Relaxed surfaces of PrRh2Zn9 (I41/amd)

Miller indices refer to the conventional cell with roughly a = 10.6 Å, c = 7.0 Å. A slab's termination, or an adsorbate's site, needn't be the most stable one. Unless it was free, the lattice is the bulk crystal's, which may come from another functional.

A (110) slab (8 Pr, 16 Rh and 72 Zn atoms), relaxed in r2SCAN+rVV10:
96
Lattice="6.8635 0 0 0 14.6894 0 0 0 30.2494" pbc="T T F"
Pr 0.858 12.853 8.037
Zn 4.29 12.853 8.096
Zn 5.539 0.546 8.322
Zn 3.04 10.471 8.322
Zn 6.338 2.954 8.649
Zn 2.242 8.063 8.649
Zn 1.216 1.145 8.748
Zn 0.499 9.872 8.748
Zn 3.76 2.399 8.932
Zn 4.819 8.618 8.932
Rh 3.317 0.025 9.506
Rh 5.262 10.992 9.506
Rh 1.623 3.381 9.872
Rh 0.093 7.636 9.872
Zn 6.519 5.061 10.004
Zn 2.061 5.956 10.004
Zn 2.985 12.179 10.249
Zn 5.595 13.527 10.249
Zn 3.925 4.279 10.606
Zn 4.655 6.738 10.606
Zn 0.475 11.576 10.865
Zn 1.241 14.13 10.865
Zn 2.549 1.687 11.552
Pr 6.003 1.829 11.569
Pr 2.577 9.189 11.569
Zn 6.03 9.33 11.552
Zn 4.737 11.612 11.998
Zn 3.842 14.094 11.998
Zn 1.193 4.263 12.174
Zn 0.523 6.754 12.174
Zn 5.577 4.934 12.593
Zn 3.002 6.083 12.593
Zn 2.213 12.175 12.737
Zn 6.367 13.531 12.737
Rh 3.466 3.608 13.113
Rh 5.113 7.409 13.113
Rh 0 11.116 13.364
Rh 1.715 14.59 13.364
Zn 3.901 1.154 13.883
Zn 1.303 2.411 13.893
Zn 0.413 8.606 13.893
Zn 4.678 9.863 13.883
Zn 5.615 3.114 14.443
Zn 2.965 7.903 14.443
Zn 6.459 0.564 14.622
Zn 2.121 10.453 14.622
Zn 4.29 5.509 14.994
Pr 0.858 5.509 15.129
Pr 4.29 12.853 15.121
Zn 0.858 12.853 15.255
Zn 3.027 3.108 15.628
Zn 5.552 7.909 15.628
Zn 2.183 0.558 15.807
Zn 6.396 10.459 15.807
Zn 4.735 1.262 16.357
Zn 0.469 2.519 16.367
Zn 1.247 8.498 16.367
Zn 3.845 9.755 16.357
Rh 5.147 3.771 16.885
Rh 3.432 7.246 16.885
Rh 0.035 0.064 17.136
Rh 1.681 10.953 17.136
Zn 2.935 4.831 17.512
Zn 5.645 6.186 17.512
Zn 6.434 12.279 17.656
Zn 2.145 13.428 17.656
Zn 3.955 11.607 18.075
Zn 4.624 14.099 18.075
Zn 0.411 4.268 18.252
Zn 1.305 6.75 18.252
Pr 2.571 1.844 18.68
Zn 5.981 1.985 18.697
Zn 2.598 9.032 18.697
Pr 6.008 9.173 18.68
Zn 4.673 4.232 19.385
Zn 3.906 6.785 19.385
Zn 1.223 11.624 19.644
Zn 0.493 14.083 19.644
Zn 2.163 4.835 20.001
Zn 6.416 6.182 20.001
Zn 5.493 12.406 20.245
Zn 3.087 13.3 20.245
Rh 5.054 0.291 20.377
Rh 3.525 10.726 20.377
Rh 6.749 3.647 20.743
Rh 1.83 7.37 20.743
Zn 0.329 1.273 21.317
Zn 1.387 9.744 21.317
Zn 4.648 2.527 21.502
Zn 3.931 8.49 21.502
Zn 2.906 0.718 21.6
Zn 5.674 10.299 21.6
Zn 2.107 3.126 21.927
Zn 6.472 7.891 21.927
Zn 0.858 5.509 22.154
Pr 4.29 5.509 22.212

A (101) slab (4 Pr, 8 Rh and 36 Zn atoms), relaxed in r2SCAN+rVV10 with the first 17 atoms held:
48
Lattice="8.1069 0 0 1.4527 7.9757 0 0 0 26.4352" pbc="T T F"
Rh 3.327 2.776 11.359
Rh 4.053 6.764 11.359
Rh 8.107 6.764 11.359
Zn 4.627 0.479 12.075
Zn 7.378 1.119 12.163
Zn 5.751 3.07 12.163
Zn 1.877 0.988 12.473
Zn 6.088 5.657 12.473
Zn 3.663 4.783 12.929
Zn 2.035 6.734 12.929
Pr 8.681 3.861 13.506
Zn 3.504 2.346 13.874
Zn 7.716 7.015 13.874
Rh 5.928 1.564 14.222
Zn 0.244 0.781 14.57
Zn 5.592 4.088 14.57
Pr 4.627 7.243 14.938
Pr 3.455 6.265 8.111
Zn 1.143 1.592 8.171
Zn 6.551 4.827 8.171
Rh 0.798 4.047 8.637
Zn 3.153 3.177 8.774
Zn 8.471 6.52 8.774
Pr 6.167 1.764 9.307
Zn 3.057 0.792 9.769
Zn 6.107 6.853 9.769
Zn 4.797 4.536 10.231
Zn 1.995 7.894 10.231
Zn 0.916 2.504 10.619
Zn 7.408 4.44 10.619
Zn 2.029 5.075 10.743
Zn 3.148 4.368 15.469
Zn 1.534 6.303 15.469
Zn 1.907 2.151 15.906
Zn 7.238 5.479 15.906
Zn 6.162 0.12 16.366
Zn 4.549 2.053 16.366
Zn 7.213 2.636 16.351
Rh 0.534 0.313 17.055
Rh 1.136 4.33 17.118
Rh 5.184 4.457 17.055
Zn 3.223 6.071 17.63
Zn 2.869 0.632 17.896
Zn 5.915 6.697 17.896
Zn 3.252 3.386 18.161
Zn 8.694 6.581 18.161
Zn 0.835 2.276 18.496
Zn 7.168 4.402 18.496

A (210) slab (10 Pr, 20 Rh and 90 Zn atoms), relaxed in r2SCAN+rVV10 with the first 36 atoms held:
120
Lattice="6.8635 0 0 0 23.226 0 0 0 26.9764" pbc="T T F"
Zn 6.405 4.818 11.435
Zn 4.689 6.796 11.437
Zn 3.891 16.431 11.435
Zn 5.607 18.409 11.437
Zn 1.257 0.965 11.487
Zn 2.175 12.578 11.487
Zn 3.891 4.422 12.229
Zn 6.405 16.035 12.229
Rh 3.432 0 12.425
Rh 0 11.613 12.425
Zn 0.459 7.191 12.622
Zn 2.973 18.804 12.622
Zn 1.257 4.817 13.413
Zn 2.973 6.795 13.415
Zn 4.689 10.648 13.363
Zn 2.175 16.43 13.413
Zn 0.459 18.408 13.415
Zn 5.607 22.261 13.363
Zn 2.574 2.323 13.587
Pr 6.006 2.323 13.587
Rh 5.148 8.129 13.587
Zn 0.858 13.936 13.587
Pr 4.29 13.936 13.587
Rh 5.148 19.742 13.587
Zn 5.607 5.61 13.81
Zn 0.459 9.464 13.758
Zn 2.175 11.441 13.76
Zn 4.689 17.223 13.81
Zn 2.973 21.077 13.758
Zn 1.257 23.054 13.76
Zn 2.973 9.067 14.551
Zn 0.459 20.68 14.551
Rh 3.432 4.645 14.748
Rh 0 16.258 14.748
Zn 3.891 0.223 14.944
Zn 6.405 11.836 14.944
Rh 6.632 2.768 8.05
Rh 3.663 14.381 8.05
Zn 2.98 9.529 8.256
Zn 0.452 21.142 8.256
Zn 4.676 1.256 8.573
Zn 5.619 12.869 8.573
Zn 2.181 7.132 8.718
Zn 1.25 18.745 8.718
Zn 0.413 9.084 8.762
Zn 3.019 20.697 8.762
Zn 0.285 0.366 8.944
Zn 3.146 11.979 8.944
Zn 2.078 2.272 9.009
Pr 4.428 4.59 9.048
Zn 4.727 7.825 8.972
Zn 1.353 13.885 9.009
Pr 5.867 16.203 9.048
Zn 5.569 19.438 8.972
Zn 0.922 4.756 9.083
Zn 2.509 16.369 9.083
Rh 5.139 10.348 9.21
Rh 5.156 21.961 9.21
Zn 0.563 11.451 9.734
Zn 2.869 23.064 9.734
Rh 6.826 6.963 10.02
Rh 3.469 18.576 10.02
Zn 6.365 2.529 10.443
Zn 3.93 14.142 10.443
Zn 2.174 6.035 11.038
Zn 1.257 17.648 11.038
Zn 3.85 2.106 11.07
Zn 6.446 13.719 11.07
Zn 5.622 0.204 11.17
Zn 4.674 11.817 11.17
Rh 1.74 3.47 11.304
Zn 6.014 9.249 11.348
Rh 1.692 15.083 11.304
Zn 4.282 20.862 11.348
Pr 2.581 9.332 11.353
Pr 0.851 20.945 11.353
Zn 1.252 3.71 15.735
Zn 3.876 11.478 15.729
Zn 2.18 15.323 15.735
Zn 6.42 23.091 15.729
Pr 0.846 6.967 15.811
Zn 4.269 7.022 15.804
Zn 5.605 9.45 15.754
Pr 2.586 18.58 15.811
Zn 6.026 18.635 15.804
Zn 4.691 21.063 15.754
Rh 1.752 1.207 15.866
Rh 1.68 12.82 15.866
Zn 5.636 4.437 16.022
Zn 4.659 16.05 16.022
Zn 3.921 2.518 16.077
Zn 1.274 10.208 16.097
Zn 6.374 14.131 16.077
Zn 2.158 21.821 16.097
Zn 6.503 2.094 17.134
Zn 3.792 13.707 17.134
Rh 3.488 9.288 17.156
Rh 6.807 20.901 17.156
Zn 2.903 4.933 17.411
Zn 0.528 16.546 17.411
Rh 5.195 6.019 17.95
Rh 5.1 17.632 17.95
Pr 4.29 0.039 18.015
Zn 2.502 11.527 17.974
Pr 6.005 11.652 18.015
Zn 0.93 23.14 17.974
Zn 2.136 2.512 18.07
Zn 0.35 4.435 18.141
Zn 1.296 14.125 18.07
Zn 3.081 16.048 18.141
Zn 5.6 8.518 18.246
Zn 4.695 20.131 18.246
Zn 4.738 3.476 18.408
Zn 5.557 15.089 18.408
Zn 3.037 7.232 18.472
Zn 1.286 9.227 18.496
Zn 0.394 18.845 18.472
Zn 2.146 20.84 18.496
Zn 0.491 6.832 18.934
Zn 2.941 18.445 18.934

A (321) slab (8 Pr, 16 Rh and 72 Zn atoms), relaxed in r2SCAN+rVV10 with the first 38 atoms held:
96
Lattice="8.1069 0 0 0.8433 17.1933 0 0 0 26.2697" pbc="T T F"
Zn 2.778 8.444 11.23
Zn 8.138 13.222 11.413
Zn 1.146 10.531 11.522
Pr 5.354 3.759 11.694
Zn 3.751 10.835 11.666
Zn 0.336 2.686 11.878
Zn 7.642 15.789 11.932
Rh 0.726 0.163 12.026
Rh 4.78 0.163 12.026
Rh 5.201 8.76 12.026
Zn 2.761 1.731 12.12
Zn 1.961 14.834 12.174
Zn 6.652 6.685 12.386
Pr 5.049 13.761 12.358
Zn 1.15 6.989 12.529
Zn 2.265 4.298 12.639
Zn 7.625 9.076 12.822
Zn 3.901 6.57 13.022
Zn 2.119 12.387 13.093
Zn 6.815 1.231 13.177
Rh 7.802 11.571 13.354
Zn 7.946 4.718 13.531
Zn 5.379 10.755 13.615
Zn 3.596 16.572 13.686
Zn 7.979 14.066 13.886
Zn 4.389 1.651 14.069
Zn 6.347 16.153 14.179
Zn 0.846 16.457 14.322
Pr 2.448 9.381 14.35
Zn 5.537 8.308 14.534
Zn 3.893 4.218 14.588
Rh 1.874 5.786 14.682
Rh 5.928 5.786 14.682
Rh 2.296 14.382 14.682
Zn 6.319 3.263 14.83
Zn 7.963 7.353 14.776
Pr 1.3 2.19 15.014
Zn 3.746 12.307 15.042
Zn 7.966 1.264 7.767
Zn 6.453 10.735 8.242
Rh 5.759 0.383 8.329
Zn 4.184 16.698 8.346
Zn 5.718 2.881 8.494
Zn 1.184 5.337 8.703
Zn 2.838 7.603 8.788
Zn 4.183 4.934 8.939
Zn 6.702 5.262 8.949
Zn 2.408 10.323 9.154
Zn 4.096 14.249 9.163
Pr 1.008 15.429 9.184
Zn 6.576 13.4 9.297
Rh 8.071 3.129 9.382
Zn 4.764 9.263 9.435
Rh 8.344 11.631 9.455
Rh 4.639 11.82 9.548
Zn 1.515 1.099 9.679
Pr 7.954 8.205 9.803
Zn 4.101 1.452 9.868
Zn 6.032 15.799 9.96
Zn 2.426 3.454 10.106
Zn 5.113 6.893 10.225
Zn 2.395 12.75 10.325
Zn 6.825 0.978 10.524
Rh 2.69 5.947 10.697
Zn 3.596 16.311 10.903
Zn 8.269 5.133 11.023
Zn 6.494 10.943 11.137
Zn 6.336 12.578 15.186
Zn 7.456 9.911 15.293
Zn 4.708 14.677 15.417
Zn 0.985 12.183 15.556
Zn 6.506 0.798 15.68
Rh 3.979 0 16.016
Zn 3.894 6.732 15.998
Zn 7.969 4.962 16.327
Zn 5.078 10.413 16.381
Zn 2.392 16.229 16.472
Zn 4.207 2.515 16.697
Zn 2.59 4.607 16.858
Zn 1.452 7.117 16.874
Pr 7.648 14.908 16.883
Zn 5.318 4.804 17.009
Rh 2.795 11.266 17.132
Zn 2.738 13.832 17.247
Rh 6.749 2.764 17.262
Rh 7.278 11.449 17.261
Pr 6.461 7.803 17.434
Zn 3.357 8.824 17.381
Zn 0.905 9.615 17.418
Zn 5.097 12.789 17.54
Zn 8.065 0.626 17.795
Zn 2.486 0.942 17.808
Zn 4.663 15.48 17.889
Zn 5.492 0.58 17.995
Zn 0.98 3.06 17.976
Zn 1.034 12.392 18.468

A (312) slab (10 Pr, 20 Rh and 90 Zn atoms), relaxed in r2SCAN+rVV10 with the first 47 atoms held:
120
Lattice="8.1069 0 0 2.296 19.2469 0 0 0 28.2314" pbc="T T F"
Zn 6.51 14.819 11.797
Zn 7.946 5.321 11.945
Zn 1.15 7.803 11.974
Zn 4.084 15.789 11.972
Zn 3.926 18.396 12.149
Rh 4.053 0 12.249
Pr 1.3 2.406 12.249
Zn 3.901 7.218 12.249
Rh 5.201 9.623 12.249
Zn 6.502 12.029 12.249
Pr 9.103 16.841 12.249
Zn 6.477 0.851 12.349
Zn 6.319 3.458 12.526
Zn 9.253 11.444 12.524
Zn 2.457 13.926 12.553
Zn 3.893 4.428 12.701
Zn 3.751 11.661 12.781
Zn 7.625 9.582 13.104
Zn 6.014 16.94 13.333
Rh 1.874 5.816 13.435
Rh 5.928 5.816 13.435
Zn 8.138 13.939 13.538
Zn 4.231 2.051 13.766
Zn 2.294 19.218 14.09
Zn 7.963 7.204 14.17
Zn 2.603 0.188 14.347
Zn 5.537 8.174 14.345
Zn 3.588 16.953 14.318
Zn 5.379 10.782 14.522
Rh 6.654 2.009 14.622
Zn 7.955 4.415 14.622
Pr 2.448 9.227 14.622
Rh 7.802 11.632 14.622
Pr 5.049 14.038 14.622
Zn 7.65 18.85 14.622
Zn 2.119 12.483 14.722
Zn 2.598 3.83 14.897
Zn 3.909 6.312 14.926
Zn 1.961 15.091 14.899
Zn 7.642 16.061 15.074
Zn 5.204 4.047 15.154
Zn 0.971 1.967 15.477
Zn 7.467 9.326 15.706
Rh 5.623 17.449 15.808
Rh 9.677 17.449 15.808
Zn 1.484 6.324 15.911
Zn 7.979 13.683 16.139
Zn 3.313 18.787 8.037
Zn 6.851 0.819 8.138
Rh 4.652 1.87 8.827
Zn 3.025 9.854 8.884
Zn 9.402 17.245 9.046
Rh 0.921 1.831 9.068
Zn 2.808 3.422 9.378
Zn 5.048 15.241 9.369
Zn 8.475 4.252 9.541
Zn 6.545 13.033 9.596
Zn 7.834 15.373 9.605
Zn 8.357 6.799 9.713
Zn 2.819 0.35 9.921
Zn 5.049 8.502 9.857
Rh 3.64 17.225 9.899
Pr 5.358 5.258 9.981
Rh 2.661 7.676 9.984
Pr 8.01 10.019 10.035
Zn 2.405 14.876 10.023
Zn 6.787 2.439 10.127
Zn 4.955 11.105 10.1
Zn 2.43 12.131 10.118
Zn 7.739 19.075 10.077
Zn 8.044 0.043 10.537
Zn 6.139 17.202 10.661
Zn 2.278 5.384 10.908
Rh 4.469 13.41 11.036
Rh 8.553 13.396 10.986
Zn 4.385 2.344 11.197
Zn 2.783 9.704 11.466
Zn 6.629 7.595 11.673
Zn 3.735 11.559 16.453
Zn 3.648 18.868 16.566
Zn 7.023 0.56 16.702
Zn 5.071 9.345 16.677
Zn 6.35 11.766 16.717
Pr 3.917 1.621 16.935
Zn 6.816 3.151 16.862
Pr 6.526 6.4 16.931
Zn 9.096 11.212 16.945
Zn 3.561 16.029 16.875
Rh 1.1 4.001 17.02
Zn 3.635 4.835 17.041
Rh 2.301 13.586 17.029
Zn 3.412 7.463 17.21
Zn 6.321 15.43 17.191
Zn 7.642 17.981 17.302
Zn 9.089 8.42 17.41
Zn 8.959 15.649 17.542
Zn 4.727 13.535 17.757
Rh 3.038 9.824 18.192
Zn 0.997 1.663 18.319
Rh 7.059 9.86 18.265
Zn 5.273 18.04 18.373
Zn 1.277 5.982 18.722
Zn 6.599 1.671 18.994
Zn 2.579 3.727 19.092
Zn 5.166 3.756 19.082
Zn 5.07 11.138 19.132
Rh 4.77 15.686 19.128
Pr 2.166 17.96 19.116
Zn 7.769 3.976 19.161
Rh 3.888 5.997 19.229
Zn 5.104 8.36 19.188
Zn 2.575 12.122 19.167
Pr 7.597 13.223 19.176
Zn 2.441 14.74 19.365
Zn 7.146 16.49 19.411
Zn 7.774 7.883 19.618
Zn 9.076 10.202 19.631
Zn 2.46 7.966 19.808
Zn 6.245 5.923 19.986
Zn 4.505 13.507 20.304

A (112) slab (8 Pr, 16 Rh and 72 Zn atoms), relaxed in r2SCAN+rVV10:
96
Lattice="8.1069 0 0 0 14.6894 0 0 0 29.323" pbc="T T F"
Zn 1.188 4.317 7.946
Zn 3.212 5.995 7.936
Rh 3.458 3.652 8.705
Zn 0.781 6.953 8.657
Zn 5.013 7.911 8.765
Zn 5.867 3.059 9.035
Zn 3.956 1.231 9.114
Zn 7.52 4.952 9.704
Zn 3.551 9.825 9.8
Rh 2.898 7.332 10.008
Zn 6.242 9.904 9.97
Pr 0.892 1.928 10.092
Zn 4.922 5.524 10.106
Rh 7.013 7.48 10.142
Zn 0.878 9.199 10.201
Pr 4.881 12.843 10.19
Zn 2.105 4.901 10.371
Zn 7.922 11.628 10.656
Zn 5.933 1.18 10.817
Zn 1.767 13.423 10.757
Zn 3.758 3.097 11.082
Rh 6.21 3.654 11.517
Zn 4.931 7.917 11.539
Rh 2.179 11.075 11.473
Zn 7.533 14.061 11.525
Zn 3.417 0.535 11.608
Zn 0.908 6.765 11.585
Zn 0.488 4.241 12.238
Zn 6.574 6.114 12.248
Zn 2.538 8.582 12.238
Zn 4.582 10.416 12.153
Zn 6.267 12.198 12.901
Zn 2.14 2.433 13.006
Rh 5.491 14.643 13.006
Zn 7.527 1.82 13.098
Pr 7.517 9.174 13.125
Zn 3.458 12.843 13.136
Rh 1.425 14.645 13.051
Pr 3.478 5.505 13.204
Zn 0.721 12.195 13.239
Zn 4.802 2.423 13.293
Zn 6.41 4.238 14.027
Zn 2.363 10.42 13.991
Zn 0.384 6.115 14.064
Zn 4.445 8.532 14.052
Zn 3.491 0.565 14.524
Zn 7.514 14.097 14.508
Rh 4.809 11.001 14.602
Rh 0.697 3.656 14.721
Zn 6.099 6.752 14.815
Zn 2.015 7.91 14.799
Zn 1.061 1.188 15.271
Zn 3.144 3.075 15.332
Zn 7.203 11.583 15.296
Zn 5.122 13.46 15.258
Zn 0.704 9.768 16.03
Zn 4.785 4.851 16.084
Pr 2.028 12.849 16.119
Pr 6.096 1.829 16.198
Zn 2.048 5.498 16.187
Zn 6.086 9.165 16.225
Rh 0.015 7.298 16.317
Rh 4.081 7.3 16.272
Zn 3.366 9.778 16.317
Zn 7.346 4.853 16.422
Zn 2.968 1.237 17.085
Zn 5.018 11.586 17.085
Zn 7.039 13.459 17.075
Zn 0.924 3.071 17.17
Zn 2.09 7.88 17.715
Zn 4.599 14.109 17.738
Zn 0.575 0.572 17.784
Zn 6.08 6.717 17.798
Rh 7.403 10.999 17.806
Rh 3.327 3.73 17.85
Zn 1.748 10.442 18.241
Zn 7.68 8.525 18.506
Zn 3.74 6.078 18.566
Zn 5.691 4.283 18.667
Zn 3.402 12.245 18.952
Zn 4.628 1.854 19.122
Pr 0.625 5.498 19.133
Rh 6.6 0.135 19.181
Pr 4.615 9.273 19.231
Zn 0.584 12.869 19.217
Rh 2.609 14.677 19.315
Zn 7.371 2.56 19.353
Zn 1.955 2.48 19.523
Zn 6.093 12.297 19.619
Zn 1.55 8.576 20.209
Zn 7.746 10.404 20.288
Zn 0.493 0.567 20.558
Rh 2.048 10.997 20.618
Zn 4.725 14.298 20.666
Zn 4.318 11.661 21.377
Zn 2.294 13.34 21.387

A (201) slab (10 Pr, 20 Rh and 90 Zn atoms), relaxed in r2SCAN+rVV10 with the first 48 atoms held:
120
Lattice="10.387 0 0 0 17.214 0 0 0 26.3547" pbc="T T F"
Rh 7.79 2.935 11.404
Rh 7.79 11.542 11.404
Zn 1.326 10.272 11.809
Zn 3.867 10.272 11.809
Pr 7.79 6.555 11.921
Zn 2.597 15.162 11.921
Zn 0.443 16.978 12.14
Zn 4.75 16.978 12.14
Zn 5.637 4.101 12.185
Zn 9.944 4.101 12.185
Zn 6.52 9.54 12.362
Zn 9.061 9.54 12.362
Rh 0 14.477 12.439
Rh 5.193 14.477 12.439
Zn 1.326 2.2 12.516
Zn 3.867 2.2 12.516
Zn 0.443 7.639 12.694
Zn 4.75 7.639 12.694
Zn 5.637 11.977 12.738
Zn 9.944 11.977 12.738
Pr 2.597 5.186 12.957
Zn 7.79 13.793 12.957
Zn 6.52 1.469 13.07
Zn 9.061 1.469 13.07
Rh 2.597 0.199 13.475
Rh 2.597 8.806 13.475
Zn 6.52 16.143 13.879
Zn 9.061 16.143 13.879
Zn 7.79 3.818 13.992
Pr 2.597 12.425 13.992
Zn 5.637 5.635 14.211
Zn 9.944 5.635 14.211
Zn 0.443 9.972 14.255
Zn 4.75 9.972 14.255
Zn 1.326 15.411 14.433
Zn 3.867 15.411 14.433
Rh 0 3.134 14.51
Rh 5.193 3.134 14.51
Zn 6.52 8.071 14.587
Zn 9.061 8.071 14.587
Zn 0.443 0.633 14.809
Zn 4.75 0.633 14.809
Zn 5.637 13.51 14.764
Zn 9.944 13.51 14.764
Zn 2.597 2.45 15.028
Pr 7.79 11.057 15.028
Zn 1.326 7.339 15.14
Zn 3.867 7.339 15.14
Zn 2.597 3.253 8.038
Zn 0.508 5.08 8.062
Zn 4.685 5.08 8.062
Rh 0.128 2.61 8.396
Rh 5.066 2.61 8.396
Zn 1.282 7.637 8.474
Zn 3.912 7.637 8.474
Zn 5.677 0.212 8.63
Zn 9.903 0.212 8.63
Zn 0.591 13.157 8.666
Zn 4.602 13.157 8.666
Zn 7.79 2.013 8.912
Zn 6.525 6.96 8.975
Zn 9.056 6.96 8.975
Pr 2.597 10.599 9.057
Rh 2.597 5.654 9.341
Rh 2.597 14.325 9.538
Zn 6.534 4.331 9.632
Zn 9.046 4.331 9.632
Pr 2.597 0.605 9.873
Zn 5.751 11.046 9.868
Zn 9.83 11.046 9.868
Zn 0.34 15.429 9.945
Zn 4.854 15.429 9.945
Zn 7.79 9.215 10.002
Rh 5.214 8.635 10.307
Rh 10.367 8.635 10.307
Zn 1.324 3.644 10.37
Zn 3.869 3.644 10.37
Zn 6.532 13.525 10.434
Zn 9.048 13.525 10.434
Zn 5.641 1.758 10.662
Zn 9.939 1.758 10.662
Zn 0.445 6.092 10.714
Zn 4.748 6.092 10.714
Zn 2.597 7.901 10.965
Pr 7.79 16.533 10.97
Zn 1.325 12.78 11.079
Zn 3.869 12.78 11.079
Rh 7.79 6.044 15.576
Rh 7.79 14.734 15.602
Zn 1.33 4.828 15.879
Zn 3.864 4.828 15.879
Zn 2.597 9.681 15.923
Pr 7.79 0.981 15.951
Zn 0.376 11.55 16.265
Zn 4.818 11.55 16.265
Zn 5.625 15.84 16.434
Zn 9.956 15.84 16.434
Zn 6.539 4.038 16.525
Zn 9.041 4.038 16.525
Rh 5.217 8.956 16.646
Rh 10.364 8.956 16.646
Zn 1.313 14.011 16.816
Zn 3.88 14.011 16.816
Zn 0.379 2.129 16.921
Zn 4.814 2.129 16.921
Zn 7.79 8.348 16.94
Pr 2.597 16.993 16.907
Zn 5.734 6.533 17.078
Zn 9.847 6.533 17.078
Zn 6.494 13.288 17.202
Zn 9.086 13.288 17.202
Rh 2.597 11.912 17.276
Rh 2.597 3.252 17.421
Pr 2.597 7.014 17.898
Zn 6.536 10.603 17.927
Zn 9.044 10.603 17.927
Zn 0.572 4.391 18.273
Zn 4.621 4.391 18.273
Zn 1.314 10.034 18.389
Zn 3.879 10.034 18.389

A (310) slab (8 Pr, 16 Rh and 72 Zn atoms), relaxed in r2SCAN+rVV10 with the first 38 atoms held:
96
Lattice="6.8635 0 0 3.4318 16.4233 0 0 0 29.521" pbc="T T F"
Zn 5.607 9.032 12.13
Zn 8.121 9.873 12.41
Zn 7.322 5.224 12.726
Rh 5.148 6.569 12.707
Zn 2.973 7.915 12.688
Rh 3.432 14.781 12.707
Zn 2.175 3.266 13.004
Zn 4.689 4.107 13.284
Zn 0.858 0.821 13.528
Pr 4.29 0.821 13.528
Zn 7.322 7.634 13.529
Zn 3.891 10.431 13.527
Zn 8.121 13.959 13.772
Zn 5.607 14.8 14.052
Rh 6.864 3.285 14.349
Rh 8.579 11.496 14.349
Zn 3.891 12.842 14.33
Zn 6.405 10.151 14.368
Zn 4.689 8.193 14.646
Zn 2.175 9.034 14.927
Pr 2.574 5.748 15.17
Zn 6.006 5.748 15.17
Zn 6.405 12.561 15.172
Zn 9.836 15.358 15.169
Zn 2.175 2.462 15.414
Zn 4.689 3.304 15.695
Rh 1.716 0 15.992
Zn 6.405 1.345 15.973
Rh 6.864 8.212 15.992
Zn 7.322 15.078 16.011
Zn 9.038 13.12 16.289
Zn 4.689 13.961 16.569
Zn 3.891 1.065 16.814
Zn 7.322 3.862 16.812
Pr 4.29 10.675 16.813
Zn 7.721 10.675 16.813
Zn 4.689 7.389 17.057
Zn 2.175 8.231 17.337
Rh 3.695 0.568 8.019
Pr 5.818 2.356 8.718
Zn 9.052 15.501 8.704
Zn 2.546 2.653 8.803
Zn 6.411 12.163 8.907
Zn 1.35 0.174 9.001
Zn 6.587 14.702 9.203
Rh 3.356 5.043 9.502
Zn 3.837 11.76 9.48
Zn 5.616 9.823 9.69
Rh 8.573 13.111 9.718
Zn 8.176 10.581 9.828
Zn 3.998 14.257 10.041
Zn 1.142 4.18 10.315
Zn 4.293 7.409 10.322
Zn 3.898 0.64 10.443
Pr 7.831 7.429 10.356
Zn 5.613 5.098 10.568
Rh 3.399 9.783 10.965
Zn 6.43 0.261 11.078
Rh 1.65 1.679 11.126
Zn 3.835 3.119 11.076
Zn 8.09 14.827 11.447
Zn 5.582 15.609 11.612
Zn 6.357 2.768 11.853
Zn 2.946 5.5 11.915
Zn 2.57 12.28 11.981
Pr 6.009 12.371 11.98
Zn 2.979 3.625 17.631
Rh 5.185 4.951 17.571
Zn 7.354 6.288 17.601
Rh 6.863 13.082 17.73
Zn 1.272 1.621 17.95
Zn 5.601 2.415 18.189
Zn 6.044 15.637 18.329
Pr 9.467 15.618 18.36
Zn 6.343 8.782 18.538
Zn 3.071 6.034 18.677
Zn 9.065 12.431 18.705
Zn 4.658 13.147 18.925
Rh 8.56 9.961 19.141
Rh 3.384 1.686 19.36
Zn 3.812 8.528 19.368
Zn 6.283 11.114 19.405
Zn 5.547 6.523 19.604
Zn 8.159 7.503 19.827
Zn 4.368 4.01 19.854
Pr 0.871 4.131 19.889
Zn 3.772 10.958 20.226
Zn 7.393 13.895 20.217
Zn 1.271 1.094 20.575
Rh 5.078 15.014 20.595
Zn 5.578 1.823 20.713
Zn 3.078 13.462 21.028
Zn 7.239 16.289 20.98
Zn 8.143 11.58 21.075
Zn 5.537 12.6 21.371
Zn 9.792 15.947 21.493
